Relaxed point defects in AsP4In5 (I-4)

Each is one defect in a periodic cell, named by the atoms that it adds and removes. Nearby atoms may have rearranged, and its site needn't be the most stable one. Unless it was free, the lattice is the bulk crystal's, which may come from another functional.

One P vacancy (As5In25P19, charge +3), relaxed in r2SCAN+rVV10:
49
Lattice="0 9.3656 -5.9246 9.3656 0 -5.9246 -4.6828 -4.6828 -8.8869" pbc="T T T"
P 3.75 1.859 -17.77
In 0.199 4.301 -16.606
In 1.917 0.938 -16.265
In 5.614 2.764 -16.302
P 2.795 -0.93 -14.796
P 0.952 2.808 -14.773
As 4.711 4.694 -14.801
In 0.912 -1.941 -13.417
In -0.973 1.883 -13.394
In 4.624 -0.011 -13.317
In 2.829 3.721 -13.304
In 6.604 5.647 -13.263
In -3.161 5.446 -12.973
P 1.906 -3.724 -11.889
As 0.06 -0.011 -11.857
P 7.486 3.739 -11.857
P 5.609 7.511 -11.853
P 5.614 -1.811 -11.804
P 3.742 1.859 -11.849
P -1.828 3.699 -11.813
P 1.852 5.571 -11.847
In -2.094 -0.587 -10.616
In 3.727 -2.788 -10.365
In 5.632 2.771 -10.42
In 3.746 6.548 -10.411
In 7.472 8.373 -10.364
In 1.908 1.026 -10.315
In -0.019 4.722 -10.331
P 2.87 -0.883 -8.93
P 6.559 0.954 -8.907
P 0.937 2.862 -8.893
As 4.689 4.67 -8.884
P 2.78 8.423 -8.922
P -2.847 0.941 -8.821
P -0.927 6.55 -8.849
In -0.932 1.961 -7.468
In 4.748 0.017 -7.416
In 8.366 1.952 -7.436
In 2.781 3.728 -7.372
In 0.993 7.398 -7.423
In 1.335 -1.707 -7.162
P 3.731 1.841 -5.96
As -0.057 0.035 -5.917
P 1.856 5.582 -5.905
In -0.051 4.689 -4.468
In 1.917 0.983 -4.432
In -1.892 -0.974 -4.341
P 0.889 2.806 -2.986
As -0.004 -0.003 -0.07

One P vacancy (As5In25P19, charge -3), relaxed in r2SCAN+rVV10:
49
Lattice="0 9.3656 -5.9246 9.3656 0 -5.9246 -4.6828 -4.6828 -8.8869" pbc="T T T"
P 3.75 1.857 -17.738
In 5.678 2.881 -16.378
In 1.921 0.906 -16.219
In -0.13 4.872 -15.743
P 2.81 -1.007 -14.775
As 4.681 4.75 -14.821
P 0.953 2.713 -14.741
In 0.936 -1.93 -13.269
In 4.711 0.017 -13.342
In -0.952 1.846 -13.269
In 2.763 3.762 -13.282
In 6.614 5.659 -13.287
P 5.711 -1.95 -12.029
P -1.891 3.875 -12.005
P 1.782 5.737 -11.979
P 3.74 1.878 -11.856
P 7.54 3.778 -11.805
P 5.594 7.51 -11.831
As 9.275 9.307 -11.831
P 1.749 -3.786 -11.696
As -0.13 -0.107 -11.683
In 3.785 -2.719 -10.521
In -0.009 4.688 -10.472
In 1.888 0.948 -10.354
In 5.633 2.782 -10.411
In 3.624 6.647 -10.426
In 7.375 8.429 -10.237
In -1.808 -1.203 -9.724
P 2.899 -0.906 -8.944
P 6.567 0.915 -8.945
P -2.835 1.053 -8.888
P 0.92 2.853 -8.911
As 4.666 4.709 -8.908
P -0.938 6.536 -8.934
P 2.895 8.479 -8.771
In -2.516 -3.619 -7.984
In 0.72 -2.04 -8.025
In 8.431 1.863 -7.47
In 0.941 7.462 -7.466
In 4.708 0.011 -7.421
In -0.944 1.904 -7.396
In 2.777 3.715 -7.363
As 0.104 -0.093 -6.036
P 3.748 1.847 -5.902
P 1.858 5.61 -5.913
In -1.883 -0.966 -4.538
In 0.06 4.65 -4.354
In 1.878 0.935 -4.344
P 1.044 2.845 -2.822

One P vacancy (As5In25P19, charge +1), relaxed in r2SCAN+rVV10:
49
Lattice="0 9.3656 -5.9246 9.3656 0 -5.9246 -4.6828 -4.6828 -8.8869" pbc="T T T"
P 3.746 1.862 -17.755
In 5.67 2.779 -16.374
In 1.862 1 -16.268
In 0.002 4.722 -16.239
As 4.675 -4.639 -14.808
P 2.791 -0.899 -14.833
As 4.731 4.66 -14.799
P 0.902 2.849 -14.746
In 0.954 -1.913 -13.388
In 4.669 0.037 -13.369
In -2.714 5.706 -13.364
In -0.983 1.872 -13.324
In 2.8 3.729 -13.28
In 6.615 5.638 -13.255
P 5.655 -1.811 -11.898
P 3.748 1.858 -11.851
P -1.822 3.799 -11.887
P 1.844 5.623 -11.86
P 1.849 -3.721 -11.819
As -0.013 -0.063 -11.801
P 7.531 3.737 -11.818
P 5.633 7.523 -11.836
In 3.798 -2.811 -10.442
In 5.634 2.781 -10.411
In 3.718 6.646 -10.404
In 1.916 0.943 -10.339
In 0.017 4.688 -10.348
In 7.455 8.412 -10.291
In -1.878 -1.086 -10.237
P 2.82 -0.984 -8.939
P -2.791 0.907 -8.91
P 6.51 0.928 -8.902
P 0.939 2.813 -8.896
As 4.652 4.702 -8.911
P -0.933 6.545 -8.872
P 2.804 8.477 -8.83
In 0.894 -1.968 -7.532
In 8.359 1.922 -7.463
In 4.655 -0.02 -7.411
In -0.957 1.918 -7.448
In 2.765 3.728 -7.369
In 0.935 7.463 -7.413
As -0.015 -0.039 -5.977
P 3.741 1.852 -5.946
P 1.85 5.611 -5.909
In -1.899 -0.954 -4.396
In 1.905 0.937 -4.437
In 0.02 4.681 -4.404
P 0.95 2.78 -2.938

One P vacancy (As5In25P19, charge -1), relaxed in r2SCAN+rVV10:
49
Lattice="0 9.3656 -5.9246 9.3656 0 -5.9246 -4.6828 -4.6828 -8.8869" pbc="T T T"
P 3.752 1.855 -17.76
In 5.696 2.894 -16.447
In 1.921 0.969 -16.201
In 0.196 4.973 -15.895
P 2.804 -0.957 -14.783
As 4.695 4.715 -14.825
P 0.943 2.787 -14.693
In 4.679 0.079 -13.35
In 0.91 -1.883 -13.315
In -0.986 1.873 -13.252
In 6.616 5.641 -13.29
In 2.816 3.74 -13.222
P -1.861 3.978 -12.056
P 5.66 -1.796 -11.911
P 7.506 3.707 -11.863
P 1.873 -3.726 -11.824
P 3.708 1.846 -11.805
P 1.929 5.666 -11.787
P 5.63 7.51 -11.827
As -0.192 -0.147 -11.653
In 3.796 -2.727 -10.475
In 5.619 2.784 -10.402
In -0.006 4.705 -10.422
In 1.835 0.91 -10.324
In 3.759 6.704 -10.284
In 7.443 8.412 -10.286
In -2.143 -1.304 -10.002
P -2.845 0.982 -8.968
P 2.85 -0.947 -8.916
P 6.518 0.899 -8.946
P 0.903 2.836 -8.909
As 4.691 4.702 -8.856
P -0.9 6.559 -8.884
P 2.956 8.594 -8.68
In -2.727 -3.355 -7.787
In 0.943 -2.316 -7.817
In -0.955 1.83 -7.454
In 8.333 1.864 -7.47
In 4.684 -0.022 -7.415
In 2.755 3.712 -7.368
In 1.003 7.489 -7.433
As 0.069 -0.225 -6.137
As 9.317 -0.009 -5.925
P 3.741 1.839 -5.933
P 1.861 5.608 -5.905
In -1.84 -0.958 -4.474
In 1.885 0.848 -4.453
In -0.01 4.664 -4.435
P 0.864 2.736 -3.013

One P vacancy (As5In25P19, charge +2, atomic moments summing to 0.4 μB), relaxed in r2SCAN+rVV10:
49
Lattice="0 9.3656 -5.9246 9.3656 0 -5.9246 -4.6828 -4.6828 -8.8869" pbc="T T T"
P 3.749 1.861 -17.766
In 0.086 4.554 -16.396
In 1.889 0.974 -16.27
In 5.639 2.76 -16.334
P 2.8 -0.912 -14.823
P 0.929 2.83 -14.764
As 4.715 4.672 -14.802
In 0.947 -1.926 -13.407
In -0.976 1.874 -13.365
In 4.645 0.014 -13.343
In 2.808 3.722 -13.29
In 6.604 5.64 -13.261
In -3.011 5.53 -13.121
P 1.883 -3.722 -11.858
P 5.63 -1.805 -11.844
As 0.041 -0.03 -11.844
P 3.75 1.861 -11.849
P -1.824 3.73 -11.838
P 7.512 3.744 -11.835
P 1.855 5.592 -11.844
P 5.616 7.514 -11.847
In 3.762 -2.802 -10.401
In -1.975 -0.84 -10.44
In 5.636 2.781 -10.416
In 3.733 6.604 -10.403
In 1.919 0.986 -10.328
In 0.002 4.7 -10.338
In 7.45 8.389 -10.32
P 2.864 -0.924 -8.935
P -2.82 0.924 -8.862
P 6.535 0.942 -8.907
P 0.941 2.833 -8.892
As 4.67 4.689 -8.898
P -0.934 6.541 -8.865
P 2.797 8.452 -8.876
In -0.948 1.946 -7.458
In 8.365 1.943 -7.461
In 4.707 0.005 -7.405
In 2.777 3.727 -7.371
In 0.966 7.426 -7.431
In 1.139 -1.827 -7.342
As 9.33 0.005 -5.976
As -0.04 0.008 -5.947
P 3.74 1.851 -5.948
P 1.855 5.6 -5.914
In -1.892 -0.963 -4.367
In 1.914 0.951 -4.44
In -0.007 4.689 -4.437
P 0.92 2.79 -2.977

One P vacancy (As5In25P19, charge -2, atomic moments summing to 0.5 μB), relaxed in r2SCAN+rVV10:
49
Lattice="0 9.3656 -5.9246 9.3656 0 -5.9246 -4.6828 -4.6828 -8.8869" pbc="T T T"
P 3.749 1.856 -17.75
In 5.686 2.884 -16.411
In 1.919 0.944 -16.208
In 0.015 4.934 -15.806
P 2.805 -0.981 -14.78
As 4.688 4.73 -14.822
P 0.946 2.753 -14.71
In 0.924 -1.913 -13.292
In 4.693 0.045 -13.345
In -0.967 1.854 -13.256
In 6.615 5.652 -13.291
In 2.791 3.753 -13.248
P 5.687 -1.884 -11.978
P -1.873 3.921 -12.026
P 1.857 5.708 -11.886
P 3.727 1.862 -11.831
P 7.524 3.745 -11.836
P 5.615 7.511 -11.828
As 9.288 9.332 -11.843
P 1.798 -3.761 -11.749
As -0.156 -0.132 -11.665
In 3.79 -2.729 -10.502
In 5.628 2.786 -10.407
In -0.002 4.697 -10.447
In 3.692 6.675 -10.356
In 1.865 0.93 -10.34
In 7.406 8.422 -10.255
In -1.976 -1.262 -9.866
P 2.888 -0.922 -8.938
P 6.546 0.909 -8.948
P -2.841 1.018 -8.927
P 0.914 2.844 -8.91
As 4.68 4.709 -8.882
P -0.918 6.548 -8.912
P 2.921 8.534 -8.725
In -2.621 -3.498 -7.881
In 0.838 -2.173 -7.924
In 8.385 1.869 -7.474
In 4.703 -0.003 -7.417
In -0.951 1.871 -7.429
In 2.767 3.716 -7.366
In 0.97 7.477 -7.448
As 0.079 -0.156 -6.092
P 3.743 1.844 -5.92
P 1.86 5.611 -5.908
In -1.867 -0.964 -4.508
In 1.879 0.887 -4.404
In 0.024 4.659 -4.396
P 0.96 2.793 -2.922

One P vacancy (As5In25P19, charge -4, atomic moments summing to 0.5 μB), relaxed in r2SCAN+rVV10:
49
Lattice="0 9.3656 -5.9246 9.3656 0 -5.9246 -4.6828 -4.6828 -8.8869" pbc="T T T"
P 3.749 1.862 -17.76
In 5.683 2.821 -16.35
In 1.927 0.932 -16.214
In -0.182 5.002 -15.847
P 2.834 -0.984 -14.785
P 0.927 2.791 -14.822
As -4.669 4.669 -14.772
As 4.659 4.724 -14.833
In 0.962 -1.911 -13.284
In 4.735 0.001 -13.328
In -0.924 1.881 -13.313
In 2.736 3.738 -13.294
In 6.586 5.658 -13.313
P 5.671 -1.94 -11.958
P -1.891 3.828 -11.951
P 3.737 1.863 -11.854
P 1.795 5.693 -11.949
P 7.519 3.776 -11.837
P 5.604 7.512 -11.84
P 1.777 -3.781 -11.747
As -0.109 -0.067 -11.736
In 3.733 -2.699 -10.476
In 5.636 2.775 -10.411
In -0.006 4.667 -10.449
In 3.641 6.619 -10.433
In 1.889 0.925 -10.338
In 7.432 8.452 -10.29
In -1.75 -1.307 -9.823
P 2.808 -0.932 -8.868
P 6.561 0.923 -8.911
P -2.811 0.975 -8.904
P 0.925 2.836 -8.889
As 4.683 4.699 -8.897
P -0.94 6.539 -8.928
P 2.895 8.461 -8.816
In -2.387 -3.557 -7.851
In 0.591 -2.103 -7.925
In 8.454 1.866 -7.457
In 0.95 7.485 -7.476
In 4.673 0.006 -7.422
In -0.959 1.88 -7.404
In 2.779 3.718 -7.356
As 0.087 -0.078 -5.998
P 3.75 1.856 -5.893
P 1.855 5.623 -5.924
In -1.901 -0.949 -4.511
In 0.037 4.655 -4.387
In 1.87 0.947 -4.34
P 1.023 2.867 -2.855

One As vacancy (As4In25P20, charge +3), relaxed in r2SCAN+rVV10:
49
Lattice="0 9.3656 -5.9246 9.3656 0 -5.9246 -4.6828 -4.6828 -8.8869" pbc="T T T"
P 3.783 1.816 -17.753
In 5.621 2.814 -16.294
In 0.016 4.662 -16.256
In 1.899 0.941 -16.225
P 2.822 -0.949 -14.757
P 0.972 2.828 -14.803
As 4.686 4.696 -14.778
In 0.902 -1.919 -13.372
In -0.9 1.905 -13.384
In 4.714 0.044 -13.346
In 2.794 3.722 -13.261
In 6.611 5.595 -13.262
In -2.418 5.826 -13.033
As 0.003 0 -11.853
P -1.872 3.709 -11.857
P 1.839 5.613 -11.859
P 5.612 7.505 -11.891
P 1.863 -3.708 -11.829
P 5.586 -1.831 -11.848
P 3.735 1.84 -11.849
P 7.503 3.717 -11.84
In 3.749 -2.788 -10.367
In 5.6 2.778 -10.428
In 0.007 4.648 -10.373
In 3.719 6.557 -10.441
In -1.911 -0.897 -10.331
In 1.9 0.96 -10.33
In 7.108 8.222 -10.037
P -0.911 -2.792 -8.939
P 2.841 -0.921 -8.911
P 6.507 0.912 -8.893
P -2.824 0.962 -8.9
P 0.935 2.823 -8.887
As 4.688 4.689 -8.884
P -0.98 6.538 -8.907
P 2.863 8.464 -8.918
In 8.238 2.249 -7.72
In 1.137 7.115 -7.741
In 1.011 -1.904 -7.469
In -0.955 1.915 -7.463
In 4.641 0.027 -7.391
In 2.781 3.711 -7.382
As -0.01 -0.015 -5.972
P 3.717 1.862 -5.92
P 1.878 5.622 -5.897
In -0.012 4.667 -4.486
In -1.89 -0.924 -4.428
In 1.862 0.937 -4.449
P 0.977 2.824 -2.977

One As vacancy (As4In25P20, charge -3), relaxed in r2SCAN+rVV10:
49
Lattice="0 9.3656 -5.9246 9.3656 0 -5.9246 -4.6828 -4.6828 -8.8869" pbc="T T T"
P 3.722 1.984 -17.94
In 5.638 2.776 -16.448
In 0.071 4.729 -16.423
In 1.955 1.068 -16.311
As 4.688 4.676 -14.863
P 2.817 -0.823 -14.825
P 0.946 2.891 -14.827
In 0.984 -1.893 -13.396
In -0.966 1.954 -13.372
In 4.688 0 -13.297
In 2.803 3.745 -13.287
In 6.573 5.646 -13.301
P 1.969 -3.842 -12.05
P 5.694 -1.943 -11.967
P -1.93 3.881 -11.979
As -0.006 0.023 -11.868
P 3.783 1.883 -11.805
P 7.508 3.74 -11.831
P 1.84 5.622 -11.834
P 5.535 7.467 -11.838
In 7.753 8.548 -10.979
In 3.746 -2.786 -10.538
In -1.914 -0.971 -10.351
In -0.091 4.742 -10.378
In 1.9 0.966 -10.332
In 5.706 2.731 -10.313
In 3.653 6.625 -10.32
P -0.861 -2.816 -8.955
P 2.841 -0.957 -8.95
P -2.837 0.96 -8.921
P 0.916 2.846 -8.903
As 4.686 4.682 -8.857
P 6.655 0.929 -8.759
P -0.863 6.598 -8.763
P 2.705 8.392 -8.723
In -3.048 -3.865 -7.958
In 0.971 -1.905 -7.466
In 4.695 -0.043 -7.438
In -0.961 1.898 -7.443
In 2.778 3.689 -7.336
In 8.533 1.621 -6.832
In 0.799 7.691 -6.849
As -0.002 -0.014 -5.906
P 3.724 1.791 -5.896
P 1.865 5.516 -5.846
In -1.944 -1.004 -4.366
In 1.888 0.93 -4.302
In 0.004 4.611 -4.328
P 0.824 2.711 -2.791

One As vacancy (As4In25P20, charge +1), relaxed in r2SCAN+rVV10:
49
Lattice="0 9.3656 -5.9246 9.3656 0 -5.9246 -4.6828 -4.6828 -8.8869" pbc="T T T"
P 3.776 1.916 -17.857
In 0.079 4.601 -16.384
In 1.951 0.946 -16.322
In 5.631 2.775 -16.34
P 2.866 -1.001 -14.857
P 0.988 2.789 -14.823
As 4.668 4.672 -14.814
In 0.953 -1.905 -13.414
In 4.681 0.009 -13.374
In -0.936 1.894 -13.409
In 2.784 3.719 -13.262
In 6.531 5.65 -13.266
In -2.455 5.749 -13.131
P 1.931 -3.787 -11.985
P 5.595 -1.872 -11.896
As -0.002 -0.012 -11.877
P 3.758 1.832 -11.841
P -1.811 3.719 -11.818
P 7.488 3.752 -11.84
P 1.868 5.632 -11.836
P 5.572 7.543 -11.837
In 7.633 8.457 -10.595
In 3.708 -2.815 -10.435
In -1.911 -0.965 -10.358
In 5.643 2.773 -10.392
In 1.887 0.969 -10.341
In 0.034 4.738 -10.303
In 3.69 6.614 -10.331
P -0.854 -2.853 -8.984
P 2.811 -0.945 -8.943
P -2.818 0.926 -8.917
P 6.522 0.889 -8.879
P 0.921 2.831 -8.879
As 4.669 4.677 -8.87
P -0.979 6.582 -8.825
P 2.716 8.433 -8.775
In 0.983 -1.899 -7.453
In 4.62 0.005 -7.421
In 8.415 1.722 -7.389
In -0.978 1.916 -7.445
In 2.719 3.8 -7.35
In 0.728 7.675 -7.228
As -0.011 -0.004 -5.943
P 3.702 1.893 -5.942
P 1.776 5.699 -5.878
In -1.919 -0.974 -4.42
In 1.917 0.929 -4.401
In -0.02 4.631 -4.395
P 0.913 2.739 -2.909

One As vacancy (As4In25P20, charge -1), relaxed in r2SCAN+rVV10:
49
Lattice="0 9.3656 -5.9246 9.3656 0 -5.9246 -4.6828 -4.6828 -8.8869" pbc="T T T"
P 3.75 2.084 -17.991
In 1.974 1.07 -16.379
In 5.638 2.791 -16.393
In 0.082 4.718 -16.375
P 2.813 -0.904 -14.899
P 0.96 2.851 -14.831
As 4.721 4.699 -14.814
In -2.802 5.234 -13.668
In 0.952 -1.836 -13.398
In 4.684 -0.08 -13.348
In -0.909 1.923 -13.309
In 2.803 3.726 -13.29
In 6.632 5.681 -13.276
P 5.673 -2.083 -12.068
P 1.915 -3.702 -11.938
P 3.744 1.809 -11.866
P 5.571 7.518 -11.857
As -0.038 -0.015 -11.811
P 7.508 3.744 -11.831
P -1.782 3.798 -11.783
P 1.876 5.622 -11.83
In 7.551 8.797 -10.8
In 3.788 -2.785 -10.485
In 5.632 2.749 -10.407
In 3.718 6.603 -10.363
In -1.975 -1.009 -10.323
In 1.884 0.971 -10.321
In 0.039 4.813 -10.24
P 2.796 -0.973 -8.956
P 6.465 0.826 -8.956
P -0.899 -2.847 -8.932
P -2.855 0.94 -8.916
P 0.937 2.851 -8.857
As 4.687 4.674 -8.876
P 2.824 8.449 -8.841
P -0.798 6.722 -8.671
In 0.956 -1.931 -7.457
In 4.597 -0.038 -7.442
In -0.978 1.9 -7.45
In 2.77 3.756 -7.313
In 8.19 1.526 -7.128
In 1.122 7.813 -6.978
As -0.004 -0.015 -5.936
P 3.716 1.843 -5.904
P 1.85 5.6 -5.795
In -1.931 -1.089 -4.472
In 1.868 0.971 -4.345
In -0.034 4.633 -4.311
P 0.755 2.664 -2.763

One As vacancy (As4In25P20, charge -2, atomic moments summing to 0.5 μB), relaxed in r2SCAN+rVV10:
49
Lattice="0 9.3656 -5.9246 9.3656 0 -5.9246 -4.6828 -4.6828 -8.8869" pbc="T T T"
P 3.742 2.031 -17.959
In 5.645 2.783 -16.416
In 0.08 4.718 -16.413
In 1.968 1.069 -16.343
P 2.81 -0.866 -14.864
P 0.953 2.872 -14.83
As 4.704 4.688 -14.838
In -2.895 5.354 -13.756
In 0.969 -1.873 -13.393
In 4.684 -0.046 -13.329
In -0.929 1.936 -13.334
In 2.8 3.737 -13.291
In 6.597 5.669 -13.286
P 1.953 -3.797 -12.02
P 5.679 -2.02 -12.025
P -1.837 3.835 -11.866
As -0.022 -0.005 -11.835
P 3.759 1.842 -11.843
P 7.506 3.748 -11.831
P 1.863 5.625 -11.827
P 5.55 7.5 -11.846
In 7.685 8.658 -10.919
In 3.758 -2.796 -10.518
In 5.656 2.751 -10.371
In -1.949 -0.992 -10.331
In 1.89 0.969 -10.326
In -0.015 4.78 -10.295
In 3.681 6.627 -10.332
P -0.864 -2.831 -8.953
P 2.82 -0.968 -8.958
P -2.843 0.95 -8.914
P 6.546 0.884 -8.878
P 0.934 2.85 -8.871
As 4.686 4.686 -8.866
P 2.74 8.42 -8.762
P -0.835 6.667 -8.711
In 0.969 -1.918 -7.46
In 4.643 -0.038 -7.444
In -0.969 1.903 -7.443
In 2.779 3.734 -7.317
In 8.339 1.576 -7.02
In 0.929 7.775 -6.877
As -0.004 -0.015 -5.922
P 3.717 1.818 -5.898
P 1.856 5.568 -5.811
In -1.943 -1.05 -4.426
In 1.876 0.947 -4.322
In -0.016 4.623 -4.317
P 0.79 2.69 -2.78

One As vacancy (As4In25P20, charge -4, atomic moments summing to 0.5 μB), relaxed in r2SCAN+rVV10:
49
Lattice="0 9.3656 -5.9246 9.3656 0 -5.9246 -4.6828 -4.6828 -8.8869" pbc="T T T"
P 3.718 1.942 -17.888
In 5.637 2.756 -16.425
In 0.027 4.747 -16.384
In 1.96 1.01 -16.276
As 4.688 4.68 -14.854
P 2.848 -0.905 -14.845
P 0.924 2.869 -14.834
In -3.182 5.442 -13.79
In 1.013 -1.91 -13.384
In -0.995 1.938 -13.384
In 4.674 -0.021 -13.305
In 2.776 3.748 -13.308
In 6.588 5.667 -13.31
P 1.935 -3.832 -11.983
P -1.925 3.841 -11.952
P 5.675 -1.925 -11.928
As -0.009 0.009 -11.87
P 3.764 1.885 -11.834
P 7.505 3.75 -11.841
P 1.848 5.624 -11.839
P 5.627 7.505 -11.824
In 7.872 8.597 -10.861
In 3.729 -2.77 -10.512
In -0.081 4.715 -10.383
In 3.708 6.646 -10.37
In -1.912 -0.993 -10.337
In 1.901 0.961 -10.334
In 5.682 2.739 -10.34
P -0.951 -2.847 -8.884
P 2.832 -0.948 -8.916
P -2.832 0.946 -8.901
P 0.932 2.838 -8.892
As 4.685 4.69 -8.872
P 6.635 0.95 -8.79
P -0.863 6.583 -8.805
P 2.737 8.394 -8.777
In 0.933 -1.915 -7.468
In 4.72 -0.041 -7.427
In -0.956 1.899 -7.435
In 2.783 3.714 -7.325
In 0.754 7.828 -6.956
In 8.603 1.511 -6.931
As 0.002 -0.008 -5.894
P 3.75 1.81 -5.905
P 1.833 5.595 -5.924
In -1.955 -0.991 -4.359
In 0.03 4.644 -4.369
In 1.917 0.946 -4.319
P 0.851 2.749 -2.848

One In vacancy (As5In24P20, charge -3), relaxed in r2SCAN+rVV10:
49
Lattice="0 9.3656 -5.9246 9.3656 0 -5.9246 -4.6828 -4.6828 -8.8869" pbc="T T T"
P 3.755 1.886 -17.78
In 5.754 2.785 -16.393
In -0.014 4.79 -16.252
In 1.933 0.974 -16.238
As 4.674 4.678 -14.854
P 2.849 -0.941 -14.828
P 0.913 2.836 -14.822
As -4.389 4.819 -14.602
In 0.987 -1.914 -13.371
In 4.718 -0.082 -13.252
In -0.999 2.003 -13.292
In 2.768 3.738 -13.307
In 6.587 5.644 -13.328
P 5.7 -2.04 -12.008
P -1.966 3.938 -11.998
P 1.885 -3.768 -11.863
As -0.018 -0.002 -11.87
P 3.74 1.867 -11.858
P 7.513 3.75 -11.858
P 1.837 5.627 -11.855
P 5.633 7.511 -11.849
In 3.805 -2.709 -10.492
In 5.647 2.759 -10.404
In -0.092 4.629 -10.445
In 3.714 6.609 -10.416
In 7.579 8.471 -10.433
In -1.845 -1.059 -10.258
In 1.901 0.945 -10.334
P 2.813 -0.947 -8.886
P -2.843 0.904 -8.893
P 6.566 0.931 -8.885
P 0.933 2.831 -8.89
As 4.692 4.694 -8.889
P -0.926 6.545 -8.914
P 2.825 8.426 -8.865
P -1.13 -2.95 -8.747
In 0.863 -1.972 -7.543
In -0.963 1.872 -7.457
In 4.684 -0.007 -7.425
In 8.469 1.782 -7.36
In 2.764 3.747 -7.359
In 0.872 7.567 -7.381
As -0.002 -0.035 -5.926
P 3.747 1.858 -5.927
P 1.859 5.651 -5.932
In -2.015 -1.007 -4.479
In 1.899 0.947 -4.393
In 0.015 4.692 -4.43
P 0.934 2.826 -2.945

One interstitial P atom (As5In25P21, charge +1), loosely relaxed in r2SCAN+rVV10:
51
Lattice="0 9.3656 -5.9246 9.3656 0 -5.9246 -4.6828 -4.6828 -8.8869" pbc="T T T"
P 3.661 1.897 -17.8
In 1.762 0.987 -16.382
In 5.535 2.708 -16.291
In 0.117 4.881 -16.107
P 2.704 -0.915 -14.903
P 0.865 2.803 -14.838
As 4.643 4.649 -14.772
In 0.937 -1.891 -13.357
In 4.604 -0.097 -13.39
In -1.007 1.865 -13.375
In 2.78 3.511 -13.334
In -2.773 5.622 -13.31
In 6.581 5.566 -13.276
P 5.593 -1.899 -11.874
P -2.034 3.647 -11.889
P 5.806 7.62 -11.918
P 1.888 -3.697 -11.836
As -0.024 -0.008 -11.835
P 3.709 1.706 -11.848
P 7.534 3.71 -11.847
P 1.755 5.295 -11.821
In 5.657 2.64 -10.548
In 3.748 -2.78 -10.374
In -0.231 4.502 -10.371
In 1.873 0.879 -10.278
In 4.005 7.484 -10.275
In 7.604 8.545 -10.337
In -1.87 -0.94 -10.24
P 2.616 5.52 -9.818
As 4.532 4.436 -8.984
P 6.567 0.927 -8.929
P 0.868 2.732 -8.872
P -0.971 6.481 -8.914
P 2.851 -0.972 -8.82
P -2.877 0.917 -8.838
P -0.841 -2.708 -8.687
P 2.812 8.862 -8.611
In 1.015 7.353 -7.565
In 4.72 0.056 -7.454
In 8.392 1.93 -7.461
In -0.976 1.811 -7.409
In 2.691 3.561 -7.284
In 1.093 -1.908 -7.233
P 1.847 5.566 -5.958
P 3.74 1.781 -5.852
As 0.031 -0.004 -5.795
In -1.946 -1.014 -4.409
In -0.029 4.754 -4.44
In 1.826 1.161 -4.305
P 0.906 2.991 -2.873
As 0.083 0.002 -0.115

One interstitial P atom (As5In25P21, charge +3), relaxed in r2SCAN+rVV10:
51
Lattice="0 9.3656 -5.9246 9.3656 0 -5.9246 -4.6828 -4.6828 -8.8869" pbc="T T T"
P 3.753 1.908 -17.74
In 5.654 2.777 -16.306
In 0.015 4.709 -16.3
In 1.956 0.964 -16.22
As 4.65 -4.637 -14.778
P 2.823 -0.927 -14.784
P 0.911 2.822 -14.85
As 4.617 4.663 -14.841
In -0.929 1.898 -13.4
In 0.988 -1.905 -13.338
In 4.672 -0.035 -13.29
In 2.745 3.686 -13.314
In -2.777 5.66 -13.299
In 6.384 5.692 -13.273
P 3.745 1.866 -11.852
P -1.921 3.705 -11.918
P 7.648 3.81 -11.943
P 1.895 5.611 -11.9
P 1.864 -3.739 -11.84
P 5.626 -1.885 -11.811
As -0.058 -0.007 -11.842
P 5.595 7.57 -11.825
In -0.012 4.657 -10.594
In 3.7 -2.757 -10.406
In 1.908 0.911 -10.384
In 5.639 2.738 -10.41
In 3.698 6.614 -10.426
In -1.922 -0.978 -10.286
In 7.452 8.421 -10.308
As 4.797 4.739 -8.969
P -0.938 -2.837 -8.884
P 2.817 -0.9 -8.877
P -2.879 0.908 -8.883
P 6.578 0.935 -8.877
P 2.868 8.472 -8.923
P 0.86 2.934 -8.784
P -0.871 6.381 -8.795
In 0.964 -1.941 -7.489
In 1.015 7.657 -7.453
In 4.685 0.025 -7.423
In -1.01 1.677 -7.408
In 8.405 1.942 -7.417
In 3.004 3.671 -7.421
P 0 4.66 -7.44
P 1.756 5.552 -6.066
As 0.063 -0.098 -5.861
P 3.797 1.853 -5.9
In -1.929 -0.947 -4.409
In 1.936 0.998 -4.408
In 0.028 4.701 -4.266
P 0.951 2.797 -2.924

One interstitial P atom (As5In25P21, charge -1), loosely relaxed in r2SCAN+rVV10:
51
Lattice="0 9.3656 -5.9246 9.3656 0 -5.9246 -4.6828 -4.6828 -8.8869" pbc="T T T"
P 3.67 1.95 -17.793
In 5.621 2.749 -16.367
In 1.935 0.876 -16.284
In 0.208 4.84 -16.233
P 0.852 2.727 -14.919
P 2.864 -1 -14.846
As 4.536 4.589 -14.849
In 0.968 -1.876 -13.4
In 4.709 -0.063 -13.365
In -1.031 1.871 -13.443
In 2.652 3.556 -13.361
In -2.745 5.586 -13.419
In 6.371 5.528 -13.281
P 1.953 -3.676 -11.913
P 5.697 -1.902 -11.915
As -0.041 -0.003 -11.885
P 3.723 1.763 -11.884
P -1.902 3.697 -11.922
P 7.441 3.713 -11.868
P 1.845 5.447 -11.922
P 5.585 7.451 -11.821
In 3.81 -2.768 -10.444
In 5.65 2.607 -10.444
In -0.038 4.599 -10.428
In 3.783 6.311 -10.436
In 7.467 8.477 -10.414
In -1.905 -0.959 -10.287
In 1.892 0.888 -10.342
P 2.039 7.771 -9.526
P 2.837 -0.98 -8.893
P 6.555 0.807 -8.906
P -2.826 0.959 -8.886
P 0.912 2.767 -8.924
As 4.755 4.496 -8.889
P -1.204 6.314 -8.935
P -0.815 -2.704 -8.768
In 8.429 1.818 -7.488
In 0.75 7.061 -7.524
In 4.685 -0.082 -7.41
In -0.954 1.868 -7.423
In 2.762 3.656 -7.426
In 1.043 -1.855 -7.276
As 0.053 9.216 -6.064
P 3.811 1.85 -5.988
P 1.799 5.464 -5.911
As 0.118 0.109 -5.81
In -1.819 -1.037 -4.438
In -0.163 4.772 -4.443
In 1.997 1.324 -4.331
P 0.819 3.055 -2.911
P 2.598 0.051 -2.268
